Relaxed crystal structures

HgCd4Te5 (R3m), relaxed in HSE06:
{"group": "R3m", "cell": {"a": 4.644, "c": 56.838}, "sites": [["Hg", "3a", 0, 0, 0], ["Cd", "3a", 0, 0, 0.1999], ["Cd", "3a", 0, 0, 0.3998], ["Cd", "3a", 0, 0, 0.5999], ["Cd", "3a", 0, 0, 0.7999], ["Te", "3a", 0, 0, 0.05], ["Te", "3a", 0, 0, 0.25], ["Te", "3a", 0, 0, 0.4499], ["Te", "3a", 0, 0, 0.65], ["Te", "3a", 0, 0, 0.8499]]}

HgCd4Te5 (I-4), relaxed in HSE06:
{"group": "I-4", "cell": {"a": 10.377, "c": 6.563}, "sites": [["Hg", "2a", 0, 0, 0], ["Cd", "8g", 0.2002, 0.4, 0.0004], ["Te", "2c", 0, 0.5, 0.25], ["Te", "8g", 0.2002, 0.9, 0.2499]]}

CdTe (R3m), relaxed in HSE06:
{"group": "R3m", "cell": {"a": 4.638, "c": 56.878}, "sites": [["Cd", "3a", 0, 0, 0], ["Cd", "3a", 0, 0, 0.1334], ["Cd", "3a", 0, 0, 0.4], ["Cd", "3a", 0, 0, 0.5999], ["Cd", "3a", 0, 0, 0.8666], ["Te", "3a", 0, 0, 0.0499], ["Te", "3a", 0, 0, 0.1833], ["Te", "3a", 0, 0, 0.4501], ["Te", "3a", 0, 0, 0.65], ["Te", "3a", 0, 0, 0.9166]]}

LaCdSbO (P4/nmm), relaxed in HSE06:
{"group": "P4/nmm", "origin": 2, "cell": {"a": 4.34, "c": 9.802}, "sites": [["La", "2c", 0.25, 0.25, 0.3888], ["Cd", "2a", 0.75, 0.25, 0], ["Sb", "2c", 0.25, 0.25, 0.8032], ["O", "2b", 0.75, 0.25, 0.5]]}

CsPrCdTe3 (Cmcm), relaxed in HSE06:
{"group": "Cmcm", "cell": {"a": 4.639, "b": 17.271, "c": 12.178}, "sites": [["Cs", "4c", 0, 0.2508, 0.25], ["Pr", "4a", 0, 0, 0], ["Cd", "4c", 0, 0.5352, 0.25], ["Te", "4c", 0, 0.9345, 0.25], ["Te", "8f", 0, 0.3773, 0.5556]]}
